Relaxed point defects in Ag2MgSnS4 (I-4)

Each is one defect in a periodic cell, named by the atoms that it adds and removes. Nearby atoms may have rearranged, and its site needn't be the most stable one. Unless it was free, the lattice is the bulk crystal's, which may come from another functional.

Mg in place of one S atom (Ag12Mg7S23Sn6, charge -2), loosely relaxed in r2SCAN+rVV10:
48
Lattice="2.907 -8.721 -5.5732 2.907 8.721 -5.5732 8.721 -2.907 5.5732" pbc="T T T"
Ag 5.843 0.029 -10.789
Ag 6.02 -2.564 -8.762
Mg 8.617 0.19 -7.91
S 4.37 -4.032 -7.346
S 4.436 1.313 -7.004
S 7.196 -1.396 -6.813
Ag 9.006 -2.812 -5.667
Ag 2.954 2.82 -5.6
Sn 5.429 -5.411 -5.504
Sn 5.699 -0.059 -5.493
Ag 8.583 2.994 -5.459
S 7.357 -4.197 -4.367
S 4.465 4.358 -4.27
S 12.738 -4.287 -4.248
S 4.422 -1.538 -4.067
S 10.316 -1.34 -4.103
S 7.037 1.402 -4.09
Ag 4.02 -6.86 -3.597
Ag 2.776 -0.021 -2.878
Ag 8.564 -5.747 -2.82
Mg 5.813 -3.212 -2.806
Mg 5.583 2.856 -2.765
Mg 11.535 -2.891 -2.664
Ag 8.63 -0.021 -2.701
S 4.428 -5.029 -1.962
S 7.269 4.233 -1.606
S 7.117 -1.642 -1.386
S 10.13 1.577 -1.373
S 10.309 -9.959 -1.259
S 10.049 -4.246 -1.289
S 1.51 -1.592 -1.273
S 4.094 1.593 -1.306
S 7.39 -7.249 -1.138
Sn 3.355 -3.236 -0.135
Sn 8.605 2.929 -0.076
Ag 11.591 -5.924 0.008
Ag 5.725 -0.041 0.015
Sn 8.59 -2.889 0.059
Sn 8.869 -8.628 0.171
Mg 2.667 0.141 0.163
S 7.24 1.517 1.327
S 9.943 -1.396 1.381
S 7.252 -4.273 1.521
S 10.202 -7.305 1.647
S 4.102 -1.112 1.681
Mg 8.737 -5.747 2.846
Mg 8.692 0.204 2.784
Ag 5.807 -2.597 2.893

Mg in place of one S atom (Ag12Mg7S23Sn6, charge +1, atomic moments summing to 0.7 μB), loosely relaxed in r2SCAN+rVV10:
48
Lattice="2.907 -8.721 -5.5732 2.907 8.721 -5.5732 8.721 -2.907 5.5732" pbc="T T T"
Ag 5.757 -3.019 -8.416
Ag 5.451 3.084 -8.03
Mg 9.252 -0.601 -7.677
S 7.096 -1.334 -7.079
S 4.308 1.222 -7.001
S 4.392 -4.427 -6.876
Ag 8.671 -2.846 -5.765
Sn 5.902 5.419 -5.651
Ag 2.96 -2.802 -5.623
Sn 5.806 0.005 -5.547
Ag 8.769 2.874 -5.479
Sn 5.465 -5.87 -5.188
S 7.17 -4.304 -4.343
S 10.276 -1.418 -4.275
S 12.931 -4.401 -4.162
S 7.17 1.423 -4.171
S 4.464 -1.401 -4.138
S 4.378 4.212 -4.091
Ag 2.958 0.244 -2.996
Mg 5.896 -2.912 -2.864
Ag 8.562 -5.699 -2.845
Mg 11.502 -2.962 -2.823
Ag 8.803 0.017 -2.789
Mg 5.777 2.807 -2.732
S 4.591 -4.559 -1.663
S 7.287 4.267 -1.467
S 10.068 -4.264 -1.367
S 1.557 -1.452 -1.381
S 7.28 -1.51 -1.443
S 10.18 1.628 -1.406
S 10.214 -9.892 -1.327
S 7.373 -7.343 -1.321
S 4.258 1.609 -1.273
Ag 11.246 5.54 -0.381
Ag 11.65 -0.033 -0.078
Sn 8.672 -2.851 -0.016
Mg 2.903 0.047 -0.035
Ag 5.955 0.081 -0.028
Sn 8.682 2.914 -0.017
Sn 8.821 -8.582 0.152
S 9.979 -1.363 1.344
S 7.284 -4.224 1.408
S 4.227 -1.404 1.352
S 7.332 1.572 1.438
S 10.12 -7.091 1.486
Mg 8.663 -5.633 2.806
Mg 8.763 0.159 2.803
Ag 5.889 -2.768 2.946

Mg in place of one S atom (Ag12Mg7S23Sn6, charge +3, atomic moments summing to 0.7 μB), loosely relaxed in r2SCAN+rVV10:
48
Lattice="2.907 -8.721 -5.5732 2.907 8.721 -5.5732 8.721 -2.907 5.5732" pbc="T T T"
Ag 5.771 -2.896 -8.446
Ag 5.436 3.184 -7.921
Mg 9.271 -0.742 -7.559
S 4.354 -4.344 -7.012
S 4.397 1.189 -7.044
S 7.136 -1.509 -6.902
Ag 8.668 -3.04 -5.571
Sn 5.797 -0.041 -5.517
Ag 8.832 2.776 -5.491
Sn 5.809 5.582 -5.504
Sn 5.42 -5.772 -5.352
S 10.293 -1.414 -4.305
S 12.931 -4.398 -4.189
S 6.997 -4.313 -4.204
S 4.372 -1.415 -4.154
S 7.179 1.398 -4.185
S 4.381 4.264 -4.14
Ag 3.054 0.379 -3.075
Ag 8.538 -5.717 -2.899
Mg 11.515 -2.948 -2.827
Ag 8.829 0.015 -2.823
Mg 5.838 2.846 -2.782
Mg 5.75 -2.833 -2.746
S 7.296 -1.491 -1.464
S 7.388 -7.4 -1.376
S 10.031 -4.262 -1.431
S 10.207 1.6 -1.41
S 7.289 4.283 -1.445
S 10.249 -9.923 -1.346
S 4.431 -4.345 -1.314
S 1.641 -1.524 -1.34
S 4.272 1.684 -1.293
Ag 11.289 5.517 -0.39
Ag 11.616 -5.704 -0.124
Ag 11.681 -0.104 -0.147
Mg 2.929 0.114 -0.073
Ag 5.985 0.116 -0.118
Sn 8.667 -2.859 -0.037
Sn 8.702 2.884 -0.039
Sn 8.864 -8.599 0.136
S 4.18 -1.422 1.339
S 9.982 -1.366 1.315
S 7.304 -4.26 1.39
S 7.297 1.584 1.409
S 10.186 -7.116 1.466
Mg 8.719 0.137 2.73
Mg 8.686 -5.689 2.773
Ag 5.968 -2.85 2.978

Mg in place of one S atom (Ag12Mg7S23Sn6, charge -1, atomic moments summing to 0.6 μB), loosely relaxed in r2SCAN+rVV10:
48
Lattice="2.907 -8.721 -5.5732 2.907 8.721 -5.5732 8.721 -2.907 5.5732" pbc="T T T"
Ag 5.756 0.043 -10.967
Ag 6 -2.681 -8.64
Mg 8.714 0.248 -7.854
S 4.391 -4.164 -7.174
S 4.51 1.344 -7.09
S 7.203 -1.321 -6.864
Ag 8.922 -2.794 -5.674
Ag 3.006 2.809 -5.667
Sn 5.503 -5.581 -5.485
Sn 5.708 -0.014 -5.501
Ag 8.558 3.038 -5.452
S 7.272 -4.234 -4.387
S 12.819 -4.329 -4.172
S 4.455 4.32 -4.248
S 4.414 -1.495 -4.099
S 10.294 -1.352 -4.119
S 7.063 1.416 -4.091
Ag 3.914 -6.843 -3.612
Ag 8.588 -5.708 -2.85
Ag 2.728 -0.023 -2.911
Mg 5.762 -3.182 -2.816
Mg 11.554 -2.87 -2.678
Ag 8.636 -0.012 -2.685
Mg 5.628 2.859 -2.744
S 4.405 -5.017 -1.964
S 7.271 4.244 -1.535
S 7.108 -1.64 -1.409
S 10.142 1.579 -1.375
S 10.241 -9.944 -1.291
S 10.069 -4.234 -1.308
S 1.474 -1.576 -1.265
S 4.118 1.548 -1.313
S 7.425 -7.16 -1.108
Sn 3.327 -3.269 -0.117
Sn 8.659 2.94 -0.05
Ag 11.552 -5.894 0.048
Sn 8.593 -2.881 0.032
Ag 5.798 -0.044 0.076
Mg 2.678 0.079 0.111
Sn 8.846 -8.61 0.189
S 9.966 -1.377 1.328
S 7.288 1.545 1.364
S 7.251 -4.249 1.508
S 10.202 -7.326 1.673
S 4.075 -1.077 1.679
Mg 8.717 -5.742 2.825
Mg 8.715 0.163 2.785
Ag 5.763 -2.627 2.867

Mg in place of one Ag atom (Ag11Mg7S24Sn6, charge +1), relaxed in r2SCAN+rVV10:
48
Lattice="2.907 -8.721 -5.5732 2.907 8.721 -5.5732 8.721 -2.907 5.5732" pbc="T T T"
Ag 5.826 0.011 -11.103
Ag 5.808 -2.915 -8.356
S 4.358 -4.46 -6.955
S 7.265 -1.363 -6.974
S 4.446 1.372 -7.035
Sn 5.824 -5.771 -5.582
Ag 8.731 -2.928 -5.556
Sn 5.857 -0.012 -5.574
Sn 11.622 -0.05 -5.593
Sn 5.763 5.819 -5.564
Ag 2.898 -2.916 -5.528
S 7.161 -4.378 -4.155
S 12.981 -4.388 -4.182
S 4.458 -1.4 -4.196
S 10.271 -1.434 -4.17
S 7.165 1.45 -4.19
S 4.448 4.355 -4.185
S 4.447 -7.19 -4.116
Mg 5.845 -8.74 -2.779
Mg 2.907 -5.819 -2.793
Ag 8.743 -5.805 -2.778
Mg 5.804 -2.883 -2.807
Mg 11.62 -2.928 -2.805
Ag 2.895 0.02 -2.783
Ag 8.71 0.013 -2.776
Mg 5.803 2.897 -2.769
S 4.269 -4.281 -1.458
S 10.181 -10.084 -1.397
S 7.313 -7.378 -1.386
S 10.178 -4.26 -1.376
S 7.276 -1.564 -1.403
S 1.46 -1.543 -1.397
S 4.321 1.555 -1.363
S 10.162 1.56 -1.404
S 7.289 4.252 -1.4
Ag 5.805 -5.812 -0.02
Sn 8.721 -2.904 -0.018
Ag 5.831 0.001 0.017
Ag 11.634 -0.015 -0.027
Sn 8.724 2.903 -0.01
S 10.095 -7.355 1.45
S 7.367 -4.35 1.358
S 4.253 -1.495 1.368
S 10.077 -1.473 1.369
S 7.376 1.478 1.389
Mg 8.702 -5.796 2.784
Ag 5.824 -2.914 2.785
Mg 8.729 -0.002 2.761

Sn in place of one S atom (Ag12Mg6S23Sn7, charge -2), loosely relaxed in r2SCAN+rVV10:
48
Lattice="2.907 -8.721 -5.5732 2.907 8.721 -5.5732 8.721 -2.907 5.5732" pbc="T T T"
Ag 5.915 -2.739 -8.438
Ag 5.392 2.905 -8.365
Mg 8.89 -0.317 -8.237
S 4.508 -4.396 -7.119
S 7.302 -1.474 -6.757
S 4.241 1.288 -6.733
Ag 3.051 -2.956 -5.665
Sn 5.673 -5.948 -5.528
Sn 5.847 -0.025 -5.508
Ag 8.921 -2.936 -5.379
Ag 2.897 3.072 -5.429
S 7.209 -4.41 -4.295
S 12.947 -4.35 -4.227
S 7.196 1.46 -4.165
S 4.562 4.525 -4.234
S 4.485 -1.465 -4.135
S 10.39 -1.36 -4.099
Sn 4.159 -7.492 -3.897
Mg 5.835 -3.063 -2.866
Mg 5.824 2.995 -2.854
Ag 8.629 -5.837 -2.785
Ag 2.97 0.084 -2.797
Mg 11.663 -2.913 -2.746
Ag 8.708 -0.012 -2.746
Ag 8.936 5.73 -2.629
S 4.224 -4.4 -1.61
S 1.477 -1.475 -1.457
S 4.402 1.665 -1.486
S 10.182 -9.93 -1.437
S 7.231 -7.419 -1.39
S 10.145 -4.292 -1.417
S 7.236 -1.619 -1.445
S 10.14 1.596 -1.378
S 7.317 4.271 -1.406
Ag 5.717 -5.807 -0.162
Sn 8.712 -2.914 -0.05
Sn 3.073 -2.812 -0.117
Ag 5.714 0.03 -0.106
Sn 8.785 -8.592 0.038
Sn 8.654 2.88 0.05
S 7.316 -4.369 1.271
S 10.031 -7.031 1.394
S 4.509 -1.577 1.45
S 10.032 -1.474 1.359
S 7.297 1.415 1.385
Mg 8.643 -5.689 2.821
Mg 8.781 0.081 2.762
Ag 8.569 -2.963 5.337

Sn in place of one S atom (Ag12Mg6S23Sn7, charge -1, atomic moments summing to 0.6 μB), loosely relaxed in r2SCAN+rVV10:
48
Lattice="2.907 -8.721 -5.5732 2.907 8.721 -5.5732 8.721 -2.907 5.5732" pbc="T T T"
Ag 5.87 -2.742 -8.46
Mg 8.863 -0.232 -8.104
Ag 5.343 3.041 -8.041
S 4.484 -4.401 -7.127
S 7.294 -1.522 -6.779
S 4.262 1.202 -6.789
Ag 3.052 -2.921 -5.686
Sn 5.681 -5.899 -5.539
Sn 5.861 -0.072 -5.505
Ag 2.896 2.992 -5.52
Ag 8.947 -2.979 -5.4
S 7.198 -4.372 -4.28
S 12.967 -4.353 -4.301
S 7.186 1.443 -4.186
S 4.503 4.456 -4.225
S 4.47 -1.469 -4.125
S 10.394 -1.377 -4.119
Sn 4.124 -7.383 -3.821
Ag 8.64 -5.829 -2.841
Mg 5.855 -3.006 -2.841
Mg 11.648 -2.982 -2.804
Ag 8.707 -0.015 -2.767
Ag 2.952 0.067 -2.791
Mg 5.814 2.95 -2.837
S 10.138 -10.006 -1.517
S 4.361 1.649 -1.461
S 7.324 4.255 -1.452
S 4.294 -4.274 -1.44
S 10.142 -4.309 -1.425
S 7.266 -1.6 -1.423
S 1.474 -1.508 -1.448
S 10.164 1.571 -1.425
S 7.335 -7.402 -1.336
Ag 5.786 -5.82 -0.082
Sn 2.936 -2.833 -0.056
Ag 5.774 0.048 -0.117
Sn 8.847 -8.675 0.032
Sn 8.74 -2.914 -0.047
Sn 8.686 2.874 -0.014
S 7.36 -4.345 1.318
S 10.129 -7.134 1.385
S 4.31 -1.453 1.355
S 10.058 -1.473 1.361
S 7.324 1.438 1.355
Ag 5.845 -2.919 2.745
Mg 8.764 0.066 2.749
Mg 8.697 -5.755 2.771
Ag 8.663 -2.86 5.405

Sn in place of one Ag atom (Ag11Mg6S24Sn7, charge +3), relaxed in r2SCAN+rVV10:
48
Lattice="2.907 -8.721 -5.5732 2.907 8.721 -5.5732 8.721 -2.907 5.5732" pbc="T T T"
Ag 5.8 -2.939 -8.355
Sn 5.811 2.897 -8.361
Mg 8.8 -0.045 -8.302
S 4.312 -4.433 -6.963
S 7.271 -1.386 -6.987
S 4.433 1.401 -6.999
Sn 5.867 -5.662 -5.651
Sn 11.592 -0.169 -5.666
Ag 2.909 -2.858 -5.558
Ag 2.901 8.67 -5.559
Ag 8.74 -2.946 -5.543
Sn 5.969 -0.045 -5.513
Sn 5.656 5.843 -5.465
S 12.997 -4.406 -4.181
S 4.443 -1.351 -4.212
S 10.235 -1.406 -4.15
S 7.195 1.491 -4.175
S 4.41 4.297 -4.158
S 4.422 -7.193 -4.143
S 7.169 -4.38 -4.125
Mg 11.587 -2.956 -2.878
Mg 5.808 -2.847 -2.862
Ag 8.806 -5.78 -2.796
Ag 2.897 0.053 -2.785
Ag 8.657 0.01 -2.728
Mg 5.803 2.884 -2.718
Mg 11.576 2.968 -2.747
S 10.22 -10.126 -1.425
S 7.381 -7.364 -1.399
S 4.269 -4.311 -1.42
S 10.197 -4.237 -1.375
S 7.232 -1.578 -1.395
S 1.489 -1.532 -1.41
S 10.146 1.562 -1.425
S 7.291 4.268 -1.397
S 4.297 1.536 -1.324
Ag 5.874 -5.852 0.002
Sn 8.714 -2.897 -0.032
Ag 5.844 0.007 0.037
Ag 11.545 0.013 -0.005
Sn 8.72 2.908 -0.019
S 7.37 -4.355 1.34
S 10.127 -7.358 1.415
S 4.257 -1.505 1.356
S 10.081 -1.488 1.359
S 7.378 1.482 1.372
Mg 8.73 0.001 2.72
Ag 5.83 -2.928 2.78

Sn in place of one Ag atom (Ag11Mg6S24Sn7, charge +2, atomic moments summing to 0.7 μB), relaxed in r2SCAN+rVV10:
48
Lattice="2.907 -8.721 -5.5732 2.907 8.721 -5.5732 8.721 -2.907 5.5732" pbc="T T T"
Ag 5.843 -2.907 -8.387
Mg 8.748 -0.037 -8.315
Ag 5.796 2.902 -8.348
S 4.368 -4.435 -6.987
S 7.22 -1.343 -6.983
S 4.39 1.347 -6.976
Sn 5.872 -5.737 -5.654
Ag 2.93 -2.883 -5.555
Ag 8.684 -2.885 -5.581
Sn 5.809 0.002 -5.562
Sn 11.557 0.063 -5.519
Ag 8.724 2.906 -5.534
Sn 5.89 5.725 -5.52
S 4.49 -7.225 -4.194
S 7.153 -4.367 -4.175
S 12.93 -4.392 -4.172
S 4.452 -1.42 -4.172
S 10.256 -1.443 -4.195
S 7.177 1.422 -4.184
S 4.44 4.354 -4.197
Ag 8.706 -5.761 -2.776
Mg 5.813 -2.877 -2.788
Ag 2.935 0.047 -2.792
Ag 8.728 0.008 -2.77
Mg 5.811 2.882 -2.811
Mg 11.598 2.86 -2.833
Ag 8.718 5.787 -2.776
Mg 11.568 -2.863 -2.726
S 10.127 -10.013 -1.422
S 7.29 -7.345 -1.408
S 4.362 -4.282 -1.416
S 10.154 -4.27 -1.373
S 1.532 -1.607 -1.42
S 7.297 -1.555 -1.393
S 4.364 1.542 -1.376
S 10.18 1.546 -1.368
S 7.252 4.273 -1.405
Sn 8.648 2.855 -0.079
Sn 8.707 -2.918 -0.005
Ag 11.615 -0.073 0.02
Ag 5.837 -0.036 0.018
S 10.103 -7.291 1.382
S 7.367 -4.342 1.407
S 4.264 -1.48 1.399
S 10.05 -1.501 1.413
S 7.333 1.505 1.398
Mg 8.755 0.059 2.711
Sn 8.723 -2.917 5.543
